Relaxed structures: I4/mmm Rb2HgO2(101) on Pmn21 Cu3AsS4(010)

3 cells of Rb2HgO2(101) on 2 of Cu3AsS4(010), with [13-1] along [101]; the film is strained by −0.4% and −1.1% in the plane and +1.5% along its normal. The learned potential PET-MAD placed the film on the substrate, for up to three pairs of terminations. DFT then relaxed up to 6 Å on each side of the interface, with the rest of the substrate held and the rest of the film rigid, and the same atoms of each slab alone.

The interface (16 As, 48 Cu, 15 Hg, 30 O, 30 Rb and 64 S atoms), relaxed in r2SCAN+rVV10:
203
Lattice="6.1074 7.3351 0 -6.1074 7.3351 0 0 0 57.6" pbc="T T F"
S 0.669 1.859 6.582
S 0.67 5.47 6.585
S 0.669 9.194 6.582
S 0.67 12.805 6.585
Cu -3.381 5.554 7.3
Cu 2.726 5.554 7.3
Cu -3.382 9.107 7.3
Cu 2.725 9.107 7.3
S -2.282 3.664 7.559
S -2.282 10.999 7.559
As -0.029 3.664 7.666
As -0.029 10.999 7.666
Cu -6.029 7.332 7.792
Cu 0.078 7.332 7.792
S -2.226 7.331 7.899
S 3.882 7.331 7.899
Cu 3.032 3.666 9.734
Cu 3.032 11.001 9.734
S 0.753 3.672 9.786
S 0.753 11.007 9.786
S -5.309 7.334 9.963
As -3.065 7.333 9.978
S 0.798 7.334 9.963
As 3.042 7.333 9.978
Cu -0.043 1.872 10.903
Cu -0.045 5.469 10.908
Cu -0.043 9.207 10.903
Cu -0.045 12.804 10.908
S -2.304 5.471 10.97
S 3.804 5.471 10.97
S -2.3 9.195 10.97
S 3.807 9.195 10.97
S 0.753 1.839 13.035
S 0.753 5.497 13.035
S 0.753 9.174 13.035
S 0.753 12.832 13.035
Cu -3.098 5.515 13.094
Cu 3.01 5.515 13.094
Cu -3.098 9.156 13.094
Cu 3.01 9.156 13.094
S -2.236 3.668 14.078
As 0.002 3.668 14.105
S -2.236 11.003 14.078
As 0.002 11.003 14.105
S -2.275 7.335 14.186
Cu -0.006 7.335 14.18
S 3.832 7.335 14.186
Cu 6.101 7.335 14.18
S 0.779 3.668 16.195
Cu 3.048 3.667 16.201
S 0.779 11.003 16.195
Cu 3.048 11.003 16.201
S -5.29 7.335 16.303
As -3.052 7.335 16.276
S 0.817 7.335 16.303
As 3.055 7.335 16.276
Cu -0.044 1.847 17.287
S -2.3 5.506 17.346
Cu -0.044 5.488 17.287
S 3.807 5.506 17.346
S -2.3 9.164 17.346
Cu -0.044 9.182 17.287
S 3.807 9.164 17.346
Cu -0.044 12.823 17.287
S 0.753 1.839 19.418
S 0.753 5.497 19.418
S 0.753 9.174 19.418
S 0.753 12.832 19.418
Cu -3.098 5.515 19.477
Cu 3.01 5.515 19.477
Cu -3.098 9.156 19.477
Cu 3.01 9.156 19.477
S -2.236 3.668 20.461
As 0.002 3.668 20.488
S -2.236 11.003 20.461
As 0.002 11.003 20.488
S -2.275 7.335 20.569
Cu -0.006 7.335 20.563
S 3.832 7.335 20.569
Cu 6.101 7.335 20.563
S 0.779 3.668 22.578
Cu 3.048 3.667 22.584
S 0.779 11.003 22.578
Cu 3.048 11.003 22.584
S -5.29 7.335 22.686
As -3.052 7.335 22.659
S 0.817 7.335 22.686
As 3.055 7.335 22.659
Cu -0.044 1.847 23.67
S -2.3 5.506 23.729
Cu -0.044 5.488 23.67
S 3.807 5.506 23.729
S -2.3 9.164 23.729
Cu -0.044 9.182 23.67
S 3.807 9.164 23.729
Cu -0.044 12.823 23.67
S 0.745 1.802 25.812
S 0.743 5.542 25.807
S 0.745 9.136 25.808
S 0.744 12.878 25.81
Cu -3.112 5.506 25.86
Cu 2.996 5.523 25.861
Cu -3.11 9.159 25.861
Cu 2.998 9.159 25.86
As -0.009 3.673 26.829
S -2.263 11.009 26.834
As -0.007 11.006 26.827
S -2.266 3.666 26.85
S -2.287 7.332 26.925
S 3.827 7.341 26.942
Cu -0.022 7.338 27.048
Cu 6.091 7.338 27.058
S 0.828 3.697 28.931
S 0.823 11.018 28.937
Cu -3.004 3.661 29.014
As -3.038 7.376 29.045
Cu -3 11.046 28.993
As 3.077 7.376 29.06
S -5.307 7.378 29.208
S 0.803 7.357 29.193
Cu -0.302 5.492 29.531
Cu -0.301 9.218 29.549
Cu -0.302 12.834 29.489
Cu -0.296 1.919 29.588
S -2.385 5.545 30.162
S 3.734 5.558 30.194
S -2.388 9.191 30.171
S 3.73 9.162 30.233
Rb 1.636 7.517 32.615
Rb 5.71 7.452 32.614
Rb -2.439 7.478 32.892
O -0.383 2.672 33.218
O 1.596 10.025 33.391
O -2.407 10.056 33.445
Hg -0.363 4.55 33.729
Hg 3.684 4.62 33.847
Hg 1.586 11.911 33.849
O -0.344 6.432 34.35
O 3.667 6.538 34.329
O -4.527 6.48 34.396
Rb -4.505 9.194 35.123
Rb 3.686 9.198 35.084
Rb -0.378 9.15 35.162
Rb -2.436 6.287 36.501
Rb 1.649 6.307 36.466
Rb -0.42 13.648 36.487
O -0.404 1.642 37.139
O -2.445 8.97 37.149
O 1.652 8.972 37.152
Hg -0.401 3.501 37.766
Hg -2.437 10.836 37.766
Hg 1.634 10.836 37.766
O -0.405 5.309 38.504
O 3.667 5.309 38.504
O 1.631 12.644 38.504
Rb -4.471 8.018 39.032
Rb -0.4 8.018 39.032
Rb 3.672 8.018 39.032
Rb -2.44 5.206 40.485
Rb 1.631 5.206 40.485
Rb -0.405 12.541 40.485
O -0.396 0.582 41.015
O -2.432 7.917 41.015
O 1.64 7.917 41.015
Hg -0.401 2.388 41.755
Hg -2.437 9.723 41.755
Hg 1.635 9.723 41.755
O -0.405 4.196 42.493
O -2.441 11.531 42.493
O 1.631 11.531 42.493
Rb -4.471 6.905 43.021
Rb -0.4 6.905 43.021
Rb 3.672 6.905 43.021
Rb -2.44 4.093 44.474
Rb 1.631 4.093 44.474
Rb -0.404 11.428 44.474
O -2.432 6.804 45.004
O 1.64 6.804 45.004
O -0.396 14.139 45.004
Hg -0.401 1.275 45.744
Hg -2.437 8.61 45.744
Hg 1.635 8.61 45.744
O -0.408 3.147 46.35
O -2.444 10.482 46.35
O 1.628 10.482 46.35
Rb -4.471 5.781 47.064
Rb -0.4 5.781 47.064
Rb 3.672 5.781 47.064
Rb 1.63 2.904 48.375
Rb -0.406 10.239 48.375
Rb 3.666 10.239 48.375
O -2.431 5.535 49.304
O 1.641 5.535 49.304
O -0.395 12.87 49.304
Hg -2.435 7.469 49.756
Hg 1.636 7.469 49.756
Hg 5.708 7.469 49.756
O -0.406 2.041 50.121
O -2.442 9.376 50.121
O 1.63 9.376 50.121
Rb -0.394 4.504 50.949
Rb 3.678 4.504 50.949
Rb 1.642 11.839 50.949

The strained slab of I4/mmm Rb2HgO2(101) alone (15 Hg, 30 O and 30 Rb atoms), relaxed in r2SCAN+rVV10:
75
Lattice="6.1074 7.3351 0 -6.1074 7.3351 0 0 0 32" pbc="T T F"
Rb -2.428 7.605 6.857
Rb 1.644 7.604 6.857
Rb 5.715 7.604 6.858
O -0.388 2.729 7.648
O -2.425 10.065 7.648
O 1.647 10.064 7.647
Hg -0.391 4.633 8.025
Hg 3.681 4.634 8.026
Hg 1.645 11.968 8.025
O -4.464 6.571 8.457
O -0.393 6.572 8.457
O 3.679 6.572 8.458
Rb -4.462 9.213 9.397
Rb -0.39 9.213 9.396
Rb 3.681 9.214 9.397
Rb -2.429 6.318 10.693
Rb 1.642 6.317 10.694
Rb -0.393 13.652 10.694
O -0.39 1.624 11.405
O -2.426 8.96 11.405
O 1.646 8.96 11.405
Hg -0.393 3.492 12.017
Hg -2.429 10.827 12.017
Hg 1.643 10.827 12.017
O -0.396 5.3 12.754
O 3.675 5.3 12.754
O 1.639 12.635 12.754
Rb -4.463 8.009 13.282
Rb -0.391 8.009 13.282
Rb 3.68 8.009 13.282
Rb -2.432 5.197 14.735
Rb 1.64 5.197 14.735
Rb -0.396 12.532 14.735
O -0.387 0.573 15.265
O -2.423 7.908 15.265
O 1.648 7.908 15.265
Hg -0.393 2.379 16.006
Hg -2.429 9.714 16.006
Hg 1.643 9.714 16.006
O -0.396 4.186 16.743
O -2.432 11.521 16.743
O 1.639 11.521 16.743
Rb -4.463 6.896 17.271
Rb -0.391 6.896 17.271
Rb 3.68 6.896 17.271
Rb -2.432 4.084 18.724
Rb 1.64 4.084 18.724
Rb -0.396 11.419 18.724
O -2.423 6.795 19.254
O 1.649 6.795 19.254
O -0.387 14.13 19.254
Hg -0.393 1.266 19.995
Hg -2.429 8.601 19.995
Hg 1.643 8.601 19.995
O -0.399 3.137 20.6
O -2.435 10.473 20.6
O 1.636 10.473 20.6
Rb -4.463 5.772 21.314
Rb -0.391 5.772 21.314
Rb 3.68 5.772 21.314
Rb 1.638 2.894 22.625
Rb -0.397 10.229 22.625
Rb 3.674 10.23 22.625
O -2.422 5.526 23.554
O 1.649 5.526 23.554
O -0.386 12.861 23.554
Hg -2.427 7.46 24.006
Hg 1.645 7.46 24.006
Hg 5.716 7.46 24.006
O -0.398 2.032 24.371
O -2.434 9.367 24.371
O 1.638 9.367 24.371
Rb -0.385 4.495 25.199
Rb 3.686 4.495 25.199
Rb 1.65 11.83 25.199
